Relaxed structures: amorphous SiO2/HfO2 with an oxide layer of 50% Ba and 50% Lu

Each slab has the added oxide between SiO2 below and HfO2 above. Learned potentials melted, quenched and relaxed it. DFT then relaxed only its middle, for up to 12 steps.

A slab (Ba4Hf24Lu4O106Si24), relaxed in r2SCAN:
162
Lattice="10.5 0 0 0 10.5 0 0 0 29" pbc="T T F"
O 3.533 9.895 5.003
O 1.272 0.677 5.092
O 3.287 2.171 5.059
O 9.991 2.781 5.446
O 3.229 7.18 5.353
Si 2.821 0.724 5.606
O 2.45 4.68 5.57
O 5.011 3.895 5.747
O 9.232 0.253 5.795
Si 0.002 1.269 5.853
O 7.404 2.807 5.902
Si 3.462 3.5 5.966
Si 3.416 8.642 6.034
Si 2.376 6.126 6.264
Si 8.826 3.444 6.374
O 0.836 6.633 6.426
O 8.62 5.064 6.473
Si 6.089 3.212 6.75
O 1.993 8.897 6.83
O 7.237 9.408 6.921
O 4.726 8.61 6.967
Si 8.752 9.887 7.095
O 3.221 0.674 7.212
O 6.768 6.92 7.166
O 9.786 8.64 7.267
O 0.48 1.343 7.413
Si 0.744 7.982 7.356
O 5.498 1.942 7.572
O 3.233 3.182 7.565
Si 7.53 5.58 7.589
Si 6.188 8.374 7.584
O 6.457 4.384 7.801
O 3.021 6.167 7.779
O 9.069 2.975 7.916
Si 3.953 1.817 8.114
O 8.807 0.345 8.414
Si 9.789 1.639 8.473
O 1.083 7.534 8.878
O 8.313 5.828 8.993
Si 2.557 6.85 9.193
O 6.092 8.488 9.234
O 3.551 8.108 9.495
O 3.956 1.716 9.683
O 0.164 4.493 9.867
O 10.168 1.885 10.006
Si 9.293 5.372 10.191
Si 4.849 8.505 10.327
O 2.52 5.974 10.501
Si 10.164 3.26 10.848
O 2.072 0.424 10.921
Si 3.635 0.772 10.944
O 4.665 10.021 10.889
O 8.668 4.014 11.025
O 9.679 6.579 11.136
O 5.166 7.592 11.642
Lu 1.228 6.729 11.947
O 1.081 8.758 11.976
O 4.025 1.677 12.241
O 0.458 3.038 12.207
Si 1.244 10.299 12.211
O 10.284 0.453 12.434
Ba 8.053 8.12 12.408
Ba 6.355 3.235 12.522
Si 4.853 6.969 13.197
O 5.45 5.485 13.311
O 0.96 5.264 13.385
O 2.204 0.248 13.467
O 3.232 7.182 13.54
O 8.501 2.035 13.577
Si 0.969 3.685 13.622
Si 3.211 1.519 13.69
Si 9.394 0.701 13.788
O 2.346 2.887 13.938
O 8.581 9.837 14.075
O 8.61 6.45 14.186
O 5.865 7.723 14.224
O 6.993 3.894 14.766
O 0.781 7.787 14.758
O 4.196 1.268 14.878
O 0.015 3.618 14.938
Si 2.354 7.292 15.025
O 10.26 0.884 15.164
Hf 6.954 5.887 15.164
Lu 10.332 5.878 15.374
Hf 8.586 2.935 15.504
O 2.209 5.78 15.632
Ba 5.604 9.832 15.759
Lu 9.835 9.347 15.948
O 3.044 8.364 15.974
O 7.601 1.372 16.213
O 8.604 4.917 16.333
O 7.974 8.316 16.397
Ba 2.181 1.37 16.809
O 6.328 5.887 17.061
O 0.922 9.72 17.494
O 0.774 6.808 17.596
Lu 2.417 5.093 17.712
O 9.157 2.954 17.785
O 3.576 3.327 17.808
O 3.693 9.977 17.888
O 3.612 6.73 17.999
Hf 2.383 8.393 18.038
O 9.036 10.129 17.963
Hf 7.793 1.356 18.179
Hf 7.624 4.795 18.245
O 8.606 6.615 18.422
Hf 7.755 8.474 18.356
O 6.455 10.366 18.371
O 6.518 2.869 18.471
O 0.84 4.709 19.167
O 0.899 1.418 19.268
Hf 4.737 3.269 19.398
Hf 10.327 6.579 19.428
O 6.062 8.147 19.35
Hf 10.463 10.097 19.448
Hf 4.857 6.563 19.533
Hf 4.817 10.009 19.494
Hf 10.265 3.048 19.554
O 6.094 5.02 19.579
O 1.006 8.327 19.664
O 4.102 1.381 19.935
O 8.871 1.373 19.985
O 8.894 4.694 19.97
O 3.566 4.905 19.98
O 3.601 8.393 19.971
O 8.997 8.515 19.986
O 4.857 3.121 21.616
O 10.109 3.115 21.632
O 4.858 6.622 21.612
O 10.109 6.617 21.633
O 4.856 10.123 21.616
O 10.107 10.114 21.63
O 2.331 3.121 21.814
O 7.583 3.123 21.821
O 2.329 6.62 21.81
O 7.585 6.625 21.822
O 2.329 10.118 21.811
O 7.581 10.127 21.823
Hf 3.448 1.37 22.097
Hf 8.699 1.373 22.117
Hf 3.447 4.872 22.097
Hf 8.7 4.873 22.117
Hf 3.447 8.37 22.095
Hf 8.699 8.376 22.115
Hf 0.868 3.117 23.212
Hf 6.109 3.124 23.204
Hf 0.867 6.618 23.212
Hf 6.109 6.625 23.201
Hf 0.867 10.116 23.21
Hf 6.108 10.126 23.204
O 2.019 1.367 23.629
O 4.818 1.377 23.573
O 7.259 1.377 23.639
O 10.077 1.367 23.585
O 2.015 4.872 23.629
O 4.816 4.878 23.571
O 7.257 4.875 23.634
O 10.072 4.866 23.59
O 2.016 8.365 23.629
O 4.817 8.375 23.569
O 7.257 8.376 23.635
O 10.072 8.374 23.589

A slab (Ba4Hf24Lu4O106Si24), relaxed in r2SCAN:
162
Lattice="10.5 0 0 0 10.5 0 0 0 29" pbc="T T F"
O 6.418 1.572 5.102
O 6.151 4.342 5.128
O 4.098 6.416 5.103
O 1.29 6.825 5.147
O 9.166 7.465 5.247
O 8.534 3.008 5.274
O 7.341 9.453 5.408
O 0.769 2.7 5.673
Si 6.956 3.012 5.671
O 10.021 4.987 5.736
Si 5.498 5.743 5.735
O 6.619 6.899 5.679
O 4.811 10.078 5.667
Si 2.75 7.057 5.842
Si 6.309 0.128 5.861
Si 10.364 6.546 5.877
Si 7.791 7.989 5.961
O 2.642 0.963 6.132
Si 9.867 3.431 6.082
O 2.774 8.665 6.073
Si 3.431 10.082 6.495
Si 2.055 2.389 6.63
O 3.116 3.634 6.65
O 5.06 5.32 7.241
O 2.64 6.227 7.236
O 6.863 2.955 7.304
O 6.517 0.387 7.446
O 10.346 6.828 7.488
Si 3.524 4.917 7.594
O 8.091 8.083 7.569
O 9.66 3.035 7.657
O 3.594 10.123 8.102
O 1.585 2.335 8.188
Si 6.589 1.735 8.331
Si 9.029 7.041 8.408
O 8.13 5.674 8.582
Si 0.249 2.946 8.861
O 3.413 4.7 9.162
O 5.351 2.199 9.256
O 7.755 1.256 9.405
O 0.277 4.465 9.414
O 1.55 9.852 9.467
Si 3.178 10.046 9.655
O 9.821 6.976 9.851
O 9.534 9.73 10.023
O 0.015 1.991 10.13
Si 7.325 5.729 10.085
O 5.793 5.207 10.329
O 3.398 1.004 10.444
Si 8.256 0.178 10.504
Si 10.045 5.455 10.456
O 3.867 8.938 10.523
Si 4.145 4.939 10.573
Si 0.537 9.427 10.607
Si 4.647 2.013 10.742
O 7.366 7.213 10.686
O 8.525 4.891 10.933
O 7.184 9.67 11.142
O 4.108 3.488 11.277
O 3.225 6.036 11.4
O 1.191 8.124 11.391
Si 10.397 1.518 11.663
O 0.58 5.582 11.666
O 8.811 1.096 11.764
O 0.665 0.044 11.877
O 5.627 1.511 11.89
Si 7.63 8.269 11.941
Si 1.783 6.634 11.961
O 9.117 8.358 12.559
Ba 4.605 9.677 12.712
O 0.222 2.599 12.755
Ba 7.415 3.093 12.976
O 6.536 8.008 13.084
O 1.707 6.941 13.521
Lu 0.564 8.876 13.606
O 2.6 9.188 14.614
Lu 0.505 2.387 14.803
O 2.782 1.665 14.893
O 7.41 4.673 14.992
O 0.459 0.278 15.068
O 8.918 2.422 15.304
Ba 7.474 7.223 15.253
O 4.331 5.089 15.426
O 9.995 8.27 15.364
Hf 2.579 10.497 16.011
Lu 3.752 3.076 16.078
O 1.45 3.829 16.147
Ba 1.806 6.612 16.078
O 7.732 10.041 16.058
O 5.836 2.193 16.181
Hf 7.704 3.468 16.439
Hf 9.74 9.886 16.409
Si 4.803 5.702 16.829
O 4.864 7.294 16.989
O 4.375 10.136 16.995
Hf 6.319 0.385 17.121
O 1.267 9.529 17.298
O 9.236 4.442 17.511
O 6.151 4.969 17.451
O 2.684 1.886 17.622
O 3.601 5.087 17.805
O 10.238 1.716 17.936
Hf 0.926 3.343 18.028
O 7.467 1.641 18.138
O 9.501 8.714 18.065
O 6.633 9.324 18.623
O 0.912 5.366 18.662
Lu 4.488 8.617 18.801
O 2.393 7.583 19.058
Hf 0.892 8.897 19.203
Hf 9.349 5.309 19.328
O 7.666 6.622 19.321
Hf 8.897 1.872 19.45
Hf 6.176 5.079 19.502
Hf 3.098 1.451 19.587
O 2.238 3.424 19.622
O 7.704 3.873 19.608
Hf 2.803 5.421 19.591
Hf 8.223 8.577 19.555
O 1.785 0.05 19.816
O 4.594 0.163 19.883
O 4.796 6.717 19.933
O 10.124 3.473 19.975
O 4.773 3.772 20.016
O 10.079 7.27 20.026
O 9.488 10.428 19.986
O 3.429 1.804 21.62
O 8.679 1.804 21.622
O 3.429 5.306 21.62
O 8.679 5.305 21.622
O 3.43 8.804 21.619
O 8.68 8.803 21.621
O 0.707 1.801 21.822
O 5.958 1.803 21.818
O 0.707 5.301 21.82
O 5.958 5.303 21.817
O 0.708 8.802 21.819
O 5.957 8.804 21.816
Hf 10.097 0.05 22.107
Hf 4.847 0.055 22.104
Hf 4.846 3.554 22.103
Hf 10.095 3.551 22.108
Hf 4.845 7.053 22.102
Hf 10.095 7.051 22.107
Hf 2.183 1.801 23.207
Hf 7.432 1.802 23.207
Hf 2.183 5.3 23.207
Hf 7.432 5.303 23.207
Hf 2.184 8.8 23.206
Hf 7.431 8.803 23.206
O 1.038 0.05 23.632
O 3.48 0.053 23.576
O 6.287 0.054 23.629
O 8.729 0.052 23.579
O 1.037 3.551 23.635
O 3.478 3.553 23.575
O 6.287 3.554 23.631
O 8.728 3.554 23.581
O 1.039 7.051 23.632
O 3.479 7.054 23.578
O 6.287 7.054 23.629
O 8.728 7.053 23.581

A slab (Ba4Hf24Lu4O106Si24), relaxed in r2SCAN:
162
Lattice="10.5 0 0 0 10.5 0 0 0 29" pbc="T T F"
O 5.259 4.156 5.123
O 2.559 4.74 5.054
O 4.433 6.752 5.067
O 10.474 4.151 5.391
Si 4.066 5.213 5.501
O 2.59 8.597 5.5
O 5.955 1.586 5.608
O 5.133 9.379 5.563
O 7.864 3.404 5.801
O 10.284 9.016 5.778
Si 4.122 8.143 5.907
Si 6.244 3.152 5.988
Si 1.242 4.993 6.005
O 0.971 6.608 6.037
O 7.634 10.082 6.065
Si 6.064 0.06 6.222
Si 1.165 8.214 6.208
Si 9.262 3.897 6.466
Si 8.955 9.348 6.704
O 3.843 5.244 7.1
O 9.126 5.378 7.107
O 8.441 7.936 7.278
O 5.896 3.523 7.534
O 4.256 7.725 7.505
O 1.379 4.453 7.557
O 5.434 0.229 7.722
O 9.848 2.943 7.68
O 1.408 8.662 7.741
O 6.817 6.023 7.881
O 9.446 10.3 7.918
Si 8.358 6.497 7.958
Si 3.867 6.323 8.294
Si 6.134 4.733 8.595
Si 0.545 3.571 8.654
O 7.415 1.286 8.973
Si 5.855 0.812 9.167
O 1.61 2.522 9.22
O 2.676 6.828 9.246
Si 1.95 8.336 9.233
Si 8.774 0.45 9.256
O 4.837 5.475 9.309
O 8.896 6.598 9.472
O 4.804 1.876 9.678
O 2.774 9.586 9.738
O 7.013 4.174 9.819
Lu 2.9 1.139 10.044
O 10.255 4.052 10.023
O 9.791 1.387 10.103
O 5.796 10.039 10.195
O 0.773 7.946 10.281
O 8.367 9.791 10.322
O 6.905 7.672 10.813
Si 9.872 2.769 10.957
Si 8.34 6.913 10.958
Si 6.95 9.296 11.021
Si 7.356 4.192 11.393
O 8.399 2.96 11.663
O 8.167 5.536 11.767
Si 0.383 8.164 11.821
O 9.288 7.849 11.872
O 2.725 1.229 12.168
O 0.354 2.479 12.196
O 6.038 4.165 12.316
Ba 3.46 6.016 12.328
O 0.811 9.611 12.341
O 6.972 9.627 12.578
O 1.033 7.079 12.864
O 3.997 8.623 12.874
Si 1.74 2.205 13.064
Ba 9.163 0.348 13.242
O 2.394 3.579 13.484
Hf 2.686 9.94 13.462
Si 5.808 3.979 13.955
O 1.326 1.124 14.228
O 5.505 2.426 14.167
Lu 5.692 9.094 14.235
O 4.57 4.976 14.386
Si 1.04 7.32 14.559
O 1.805 8.745 14.772
O 6.989 4.585 14.869
O 4.114 10.453 14.872
O 1.994 6.125 15.029
O 10.101 7.443 15.245
O 6.824 0.092 15.392
O 5.715 7.454 15.489
O 9.341 1.148 15.649
Lu 2.634 4.177 15.581
Hf 4.986 1.58 15.906
O 0.698 3.371 15.945
Ba 9.279 4.939 15.971
Hf 0.888 1.427 16.35
O 2.929 1.913 16.297
Hf 5.596 5.636 16.257
Si 7.944 0.754 16.385
O 4.666 3.572 16.616
O 7.111 2.11 16.805
Ba 3.211 8.464 17.031
O 0.902 10.064 17.314
Lu 9.988 8.326 17.428
O 4.221 6.204 17.56
O 8.351 10.298 17.607
O 8.715 6.665 17.753
O 1.169 7.125 17.896
O 4.881 1.198 17.961
O 6.542 5.085 17.955
O 1.326 1.819 18.299
Hf 3.216 2.646 18.395
O 2.222 4.384 18.402
Hf 6.604 2.995 18.569
O 8.342 3.777 19.067
O 3.075 9.64 19.274
Hf 1.114 0.117 19.433
O 4.831 3.696 19.358
Hf 4.846 5.679 19.437
Hf 8.247 5.723 19.417
Hf 1.427 5.915 19.385
O 9.999 9.213 19.456
O 6.473 9.457 19.564
Hf 4.827 0.024 19.667
Hf 8.334 10.337 19.689
O 6.687 1.529 19.977
O 9.942 1.185 20.06
O 3.181 1.562 20.078
O 10.069 6.338 20.07
O 6.516 6.577 20.069
O 3.149 6.652 20.052
O 1.315 0.203 21.704
O 4.813 0.204 21.703
O 8.316 0.204 21.704
O 1.313 5.455 21.702
O 4.814 5.455 21.702
O 8.315 5.454 21.701
O 1.314 2.729 21.896
O 4.814 2.73 21.898
O 8.312 2.73 21.895
O 1.313 7.981 21.894
O 4.814 7.981 21.897
O 8.313 7.98 21.895
Hf 3.063 1.614 22.186
Hf 6.563 1.615 22.187
Hf 10.062 1.615 22.185
Hf 3.063 6.866 22.184
Hf 6.563 6.866 22.185
Hf 10.063 6.865 22.184
Hf 1.314 4.201 23.285
Hf 4.814 4.201 23.285
Hf 8.314 4.202 23.285
Hf 1.314 9.45 23.286
Hf 4.815 9.451 23.287
Hf 8.315 9.451 23.287
O 3.064 0.245 23.662
O 6.563 0.243 23.661
O 10.065 0.245 23.661
O 3.064 3.054 23.711
O 6.563 3.053 23.714
O 10.063 3.054 23.708
O 3.063 5.495 23.659
O 6.565 5.494 23.658
O 10.063 5.495 23.659
O 3.063 8.303 23.71
O 6.564 8.303 23.712
O 10.064 8.303 23.71

A slab (Ba4Hf24Lu4O106Si24), relaxed in r2SCAN:
162
Lattice="10.5 0 0 0 10.5 0 0 0 29" pbc="T T F"
O 8.712 0.802 5.099
O 0.924 1.578 5.213
O 3.571 0.845 5.266
O 9.361 3.34 5.341
O 3.072 6.178 5.255
O 2.744 3.464 5.354
O 8.337 8.736 5.54
O 6.132 10.405 5.497
Si 9.87 1.815 5.678
O 0.664 5.128 5.662
O 4.128 8.732 5.725
Si 2.43 1.911 5.783
O 8.807 6.131 5.75
Si 7.721 10.218 5.842
Si 2.249 4.91 5.903
Si 4.583 10.281 6.024
Si 9.651 4.77 6.084
Si 3.612 7.319 6.311
Si 8.448 7.494 6.581
O 4.711 6.505 7.189
O 9.931 1.533 7.282
O 7.008 7.413 7.274
O 2.352 7.602 7.32
O 2.51 1.845 7.41
O 2.392 4.998 7.528
O 7.852 10.403 7.455
O 4.439 0.126 7.627
O 9.295 4.494 7.657
O 9.434 7.773 7.858
O 7.606 2.42 7.951
O 6.715 4.896 8.039
Si 6.062 6.389 8.049
Si 8.604 1.15 8.136
Si 3.667 1.329 8.428
Si 7.96 3.932 8.409
Si 2.115 6.365 8.359
O 4.771 2.489 8.804
Ba 0.366 9.11 9.07
O 0.852 6.527 9.388
O 5.842 7.019 9.534
O 2.84 0.718 9.648
O 3.14 6.411 9.628
O 8.802 0.586 9.67
O 8.383 3.738 9.967
Si 5.364 2.469 10.339
O 6.413 1.261 10.473
O 7.038 9.166 10.556
Si 7.58 0.185 10.763
O 5.986 3.896 10.79
Si 5.796 8.069 10.763
O 4.424 9.011 10.835
Si 1.931 6.41 10.864
Si 2.696 1.39 11.131
O 1.478 2.408 11.162
Si 7.546 4.384 11.2
O 7.881 5.923 11.251
O 4.133 2.161 11.383
O 2 8.038 11.358
O 2.796 5.297 11.794
O 0.529 5.911 11.779
Si 3.179 9.038 11.893
O 2.473 0.049 12.009
O 8.159 0.367 12.242
O 5.82 7.351 12.21
Hf 1.343 3.959 12.409
Lu 9.275 6.803 12.528
O 7.67 3.725 12.691
Ba 4.835 4.552 13.216
O 9.55 8.818 13.156
O 10.188 3.67 13.409
O 3.568 8.81 13.425
Si 8.503 9.993 13.606
O 2.554 3.217 13.714
Si 8.728 4.088 13.96
Lu 5.449 8.149 14.079
O 8.697 5.696 14.172
O 7.162 9.297 14.2
O 9.242 0.422 14.698
Ba 1.256 9.948 14.753
O 8.307 3.192 15.216
O 5.76 6.437 15.253
O 3.288 6.805 15.586
O 4.169 4.342 15.735
Lu 2.253 3.228 15.828
O 1.252 5.074 16.069
O 0.853 7.839 16.131
O 0.786 1.511 16.175
Si 4.542 5.853 16.162
Si 1.83 6.579 16.305
Hf 9.04 1.744 16.363
Ba 8.286 7.949 16.548
O 7.686 0.496 17.032
O 4.795 5.959 17.758
O 7.556 6.003 17.927
O 2.216 6.587 17.907
O 10.056 2.719 17.999
O 2.226 2.916 17.976
O 7.538 2.953 17.974
O 2.196 9.918 17.97
O 10.133 9.935 18.037
O 4.993 10.189 17.97
O 5 2.875 18.142
O 10.157 6.593 18.227
Hf 1.091 1.137 18.372
Hf 6.213 1.201 18.355
Lu 0.917 4.713 18.442
Hf 6.352 4.546 18.495
Hf 0.973 8.289 18.486
O 7.902 8.289 19.234
Hf 3.779 9.885 19.53
Hf 3.605 2.951 19.625
Hf 8.708 6.415 19.6
Hf 3.726 6.502 19.627
Hf 8.835 2.882 19.668
Hf 8.909 9.903 19.696
O 7.72 1.062 19.76
O 2.553 1.173 19.776
O 2.543 4.75 19.787
O 2.475 8.16 19.808
O 7.655 4.581 20.016
O 5.046 1.16 20.113
O 10.313 1.194 20.06
O 10.142 4.591 20.073
O 5.033 4.733 20.073
O 4.941 8.116 20.076
O 10.306 8.31 20.15
O 3.848 2.913 21.744
O 9.103 2.931 21.744
O 9.106 6.431 21.742
O 3.854 6.402 21.75
O 3.847 9.925 21.753
O 9.1 9.92 21.752
O 1.125 2.924 21.945
O 6.377 2.922 21.931
O 1.133 6.425 21.942
O 6.379 6.418 21.933
O 6.372 9.923 21.947
O 1.126 9.921 21.958
Hf 0.014 1.174 22.236
Hf 5.256 1.174 22.234
Hf 0.013 4.677 22.229
Hf 5.257 4.668 22.228
Hf 0.013 8.172 22.241
Hf 5.264 8.168 22.231
Hf 2.597 2.92 23.333
Hf 7.841 2.926 23.324
Hf 2.596 6.416 23.335
Hf 7.847 6.422 23.324
Hf 2.598 9.92 23.341
Hf 7.844 9.924 23.332
O 3.887 1.173 23.71
O 9.133 1.18 23.698
O 3.886 4.66 23.704
O 9.133 4.681 23.695
O 3.888 8.164 23.698
O 9.136 8.173 23.707
O 1.446 1.175 23.766
O 6.694 1.179 23.757
O 1.444 4.674 23.762
O 6.692 4.673 23.753
O 1.448 8.166 23.771
O 6.697 8.17 23.756

A slab (Ba4Hf24Lu4O106Si24), relaxed in r2SCAN:
162
Lattice="10.5 0 0 0 10.5 0 0 0 30" pbc="T T F"
O 4.519 5.859 5.493
O 6.736 7.377 5.632
O 4.384 8.617 5.594
O 4.951 3.143 5.827
O 5.227 0.574 6.029
O 8.844 5.83 5.97
Si 5.155 7.275 6.016
O 8.979 3.137 6.169
O 2.621 10.382 6.282
O 0.638 4.596 6.426
Si 4.517 4.554 6.484
Si 4.161 9.939 6.501
Si 8.043 7.101 6.567
O 9.036 8.365 6.629
O 8.569 0.456 6.675
O 1.422 2.11 6.737
Si 9.541 4.578 6.686
Si 5.426 1.963 6.844
Si 8.461 1.982 7.191
O 3.075 4.313 7.177
Si 1.598 0.597 7.317
Si 1.624 3.633 7.291
O 6.899 2.22 7.41
Si 9.264 9.726 7.465
O 0.322 10.137 7.51
O 5.689 4.797 7.591
O 5.017 7.252 7.642
O 7.51 6.721 8.064
O 4.37 9.854 8.14
O 4.508 1.939 8.198
O 9.303 4.631 8.319
Si 6.006 6.187 8.363
O 9.339 2.092 8.572
O 2.257 0.732 8.796
O 1.1 3.578 8.844
O 8.564 9.489 8.932
Si 3.866 0.668 8.982
Si 10.008 3.449 9.204
O 5.578 5.918 9.865
O 4.493 0.342 10.442
Ba 6.704 3.094 10.4
Si 8.202 9.895 10.501
O 9.572 3.763 10.709
O 6.692 9.264 10.691
O 8.043 0.949 10.934
O 9.504 6.56 10.893
O 3.136 5.814 11.077
Si 4.666 6.377 11.178
O 4.492 8.015 11.158
Si 5.215 9.511 11.284
O 9.354 9.162 11.36
Si 9.649 5.16 11.694
O 1.19 7.671 11.686
Si 10.025 7.788 11.934
O 0.709 5.113 12.214
Si 1.915 6.255 12.165
O 5.599 5.727 12.303
O 8.247 4.94 12.461
O 4.965 9.879 12.802
O 0.129 1.051 12.936
O 6.386 3.299 12.852
Lu 8.635 1.486 13.145
Si 6.758 4.87 13.221
O 9.672 7.429 13.419
O 2.74 6.547 13.496
Lu 3.406 8.578 13.685
O 2.237 10.253 13.919
Ba 4.635 1.691 14.046
Si 1.237 1.048 14.065
O 7.5 0.148 14.257
O 2.135 2.41 14.302
O 9.002 2.971 14.512
O 6.677 5.547 14.633
O 0.736 0.859 15.628
O 3.49 8.411 15.703
Ba 8.923 6.85 15.84
Si 7.419 0.154 15.874
Si 8.842 2.79 16.113
O 5.946 0.939 16.161
Ba 4.583 6.023 16.202
Lu 1.834 9.632 16.315
O 8.559 1.175 16.401
Hf 1.771 2.561 16.421
O 3.385 1.014 16.533
O 7.291 9.228 16.637
O 7.603 3.629 16.67
O 3.252 3.812 16.734
O 10.347 3.275 16.771
O 0.161 8.543 16.84
Si 4.803 0.944 17.303
O 5.017 10.171 18.29
O 5.051 2.156 18.395
O 1.756 2.254 18.496
O 5.178 4.861 18.523
O 1.878 10.033 18.469
O 8.928 4.937 18.602
O 8.681 7.545 18.556
O 5.243 7.633 18.594
Lu 7.107 3.679 18.742
O 1.691 4.782 18.696
O 1.964 7.538 18.708
O 8.818 10.026 18.724
Hf 10.488 8.839 18.823
Hf 7.112 8.869 18.758
O 8.855 2.324 18.866
Hf 3.472 3.765 18.897
Hf 10.441 3.676 19.038
Hf 3.525 8.794 19.098
Hf 8.775 0.924 20.198
Hf 1.776 0.98 20.153
Hf 1.729 6.196 20.202
Hf 5.331 6.228 20.158
Hf 8.756 6.241 20.162
O 6.87 10.341 20.17
Hf 5.267 1.057 20.268
O 0.121 10.365 20.331
O 3.53 5.159 20.396
O 7.024 5.162 20.361
O 3.54 10.348 20.433
O 10.495 5.096 20.546
O 0.012 7.629 20.534
O 6.873 2.344 20.617
O 3.532 2.431 20.555
O 7.024 7.69 20.563
O 0.162 2.381 20.659
O 3.601 7.649 20.693
O 1.783 1.253 22.31
O 5.275 1.251 22.311
O 8.77 1.251 22.312
O 1.779 6.509 22.285
O 5.273 6.504 22.289
O 8.771 6.506 22.286
O 1.78 3.779 22.495
O 5.275 3.777 22.505
O 8.776 3.776 22.5
O 1.782 9.036 22.483
O 5.284 9.034 22.486
O 8.78 9.034 22.484
Hf 0.028 2.665 22.792
Hf 3.527 2.662 22.797
Hf 7.024 2.663 22.798
Hf 0.03 7.919 22.763
Hf 3.531 7.917 22.765
Hf 7.03 7.916 22.767
Hf 1.779 5.257 23.874
Hf 5.275 5.257 23.881
Hf 8.777 5.257 23.876
Hf 1.783 10.495 23.887
Hf 5.282 10.495 23.89
Hf 8.78 10.495 23.889
O 0.026 6.549 24.235
O 3.525 6.549 24.242
O 7.024 6.55 24.244
O 0.029 1.29 24.262
O 3.529 1.289 24.271
O 7.024 1.291 24.273
O 0.029 4.11 24.31
O 3.524 4.107 24.317
O 7.027 4.11 24.316
O 0.031 9.347 24.301
O 3.533 9.345 24.301
O 7.034 9.346 24.306

A slab (Ba4Hf24Lu4O106Si24), relaxed in r2SCAN:
162
Lattice="10.5 0 0 0 10.5 0 0 0 29" pbc="T T F"
O 7.79 6.24 5.17
O 4.939 6.402 5.222
O 10.41 6.859 5.161
O 6.233 4.165 5.396
O 9.533 4.225 5.501
O 2.525 7.428 5.545
O 0.733 9.463 5.532
O 2.498 0.951 5.71
Si 6.339 5.727 5.726
O 10.414 1.648 5.817
O 7.831 2.153 5.792
Si 9.263 5.832 5.753
Si 0.988 7.881 5.881
O 5.089 1.95 5.954
Si 1.001 0.464 6.158
Si 9.294 2.764 6.226
Si 6.422 2.822 6.263
Si 3.802 6.824 6.338
Si 3.625 1.691 6.622
O 2.949 3.075 7.109
O 6.349 5.993 7.332
O 4.55 7.909 7.303
O 3.467 5.588 7.371
O 9.305 6.053 7.377
O 0.857 7.606 7.483
O 1.061 4.887 7.72
O 0.977 0.293 7.764
O 9.174 3.035 7.85
O 6.599 3.22 7.85
O 7.126 8.416 7.807
O 3.947 0.714 7.856
Si 2.572 4.368 7.983
Si 5.906 7.375 8.038
Si 0.24 6.236 8.113
O 9.079 9.995 8.496
O 6.504 0.295 8.6
Si 7.905 3.385 8.827
Si 7.565 9.588 8.826
Si 4.977 0.518 9.095
Si 0.091 10.332 9.084
O 2.979 4.117 9.503
O 10.23 6.374 9.635
O 5.425 7.17 9.554
O 8.107 4.737 9.674
O 0.763 8.976 9.679
O 7.917 2.126 9.857
O 4.52 9.694 9.902
O 4.954 1.791 10.107
O 0.033 0.842 10.385
O 7.441 9.21 10.408
Si 8.946 5.84 10.506
Si 4.547 8.189 10.471
O 3.01 7.745 10.622
Si 1.624 8.55 10.989
Si 2.704 3.845 11.063
O 7.832 6.833 11.108
O 1.715 2.599 11.215
Si 8.096 2.132 11.46
Si 5.221 2.337 11.616
O 2.006 5.171 11.631
Si 0.38 1.823 11.696
O 9.55 2.822 11.734
Si 7.12 8.21 11.662
O 4.11 3.531 11.849
O 9.752 5.341 11.821
O 5.451 8.11 11.839
O 6.723 2.999 11.867
O 0.741 7.48 11.882
O 1.794 9.814 11.905
Si 0.726 5.903 12.289
O 8.11 0.834 12.401
O 5.097 1.127 12.668
O 7.615 8.592 13.117
O 0.581 1.389 13.258
Ba 9.976 9.501 13.513
Ba 3.099 0.034 13.781
O 0.731 5.702 13.848
Lu 6.719 0.846 14.036
Ba 8.421 4.706 14.262
O 6.396 2.668 14.833
O 2.743 8.276 14.904
O 2.946 2.23 15.133
Ba 5.175 7.59 15.169
Lu 4.529 3.545 15.334
Lu 1.6 6.679 15.472
Lu 0.871 2.091 15.558
O 6.356 10.076 15.693
O 10.131 0.222 15.765
O 3.196 5.27 15.832
O 6.343 5.333 15.79
O 10 3.592 15.861
O 9.8 6.343 16.092
Hf 10.147 4.96 17.366
O 1.474 0.996 17.528
O 4.78 3.647 17.53
O 1.459 3.639 17.567
O 1.41 6.198 17.621
O 4.692 8.917 17.617
Hf 6.354 10.206 17.649
Hf 10.209 10.22 17.642
O 4.654 0.936 17.657
Hf 6.392 5.033 17.702
O 1.346 8.935 17.666
O 8.322 9.319 17.69
O 8.253 4.185 17.807
O 4.72 6.243 17.756
Hf 3.055 5.073 17.944
Hf 3.038 10.284 18.099
O 6.851 1.409 18.716
O 9.826 1.392 18.763
O 6.83 6.66 18.877
O 9.848 6.595 19
Hf 1.285 2.418 19.125
Hf 4.812 2.368 19.137
Hf 8.329 2.73 19.201
Hf 1.204 7.566 19.174
Hf 4.799 7.641 19.192
Hf 8.362 7.928 19.202
O 3.021 1.238 19.518
O 3.002 6.532 19.48
O 3.122 3.746 19.591
O 6.436 3.782 19.632
O 10.157 3.761 19.638
O 6.469 9.101 19.604
O 10.128 9.091 19.648
O 3.092 9.033 19.666
O 1.312 2.641 21.286
O 4.81 2.64 21.286
O 8.311 2.641 21.287
O 1.309 7.891 21.287
O 4.811 7.891 21.289
O 8.311 7.891 21.289
O 1.315 5.166 21.479
O 4.811 5.166 21.482
O 8.312 5.164 21.485
O 1.312 10.416 21.482
O 4.814 10.415 21.481
O 8.311 10.415 21.486
Hf 3.062 4.052 21.771
Hf 6.56 4.052 21.77
Hf 10.063 4.052 21.77
Hf 3.062 9.303 21.771
Hf 6.561 9.302 21.775
Hf 10.062 9.301 21.773
Hf 1.313 1.388 22.869
Hf 4.812 1.387 22.869
Hf 8.312 1.387 22.871
Hf 1.313 6.636 22.869
Hf 4.811 6.637 22.871
Hf 8.313 6.636 22.871
O 3.062 2.68 23.242
O 6.558 2.679 23.241
O 10.062 2.678 23.24
O 3.058 7.93 23.241
O 6.561 7.929 23.247
O 10.062 7.926 23.244
O 3.063 0.24 23.295
O 6.561 0.239 23.3
O 10.062 0.239 23.296
O 3.062 5.489 23.298
O 6.56 5.49 23.295
O 10.065 5.487 23.295
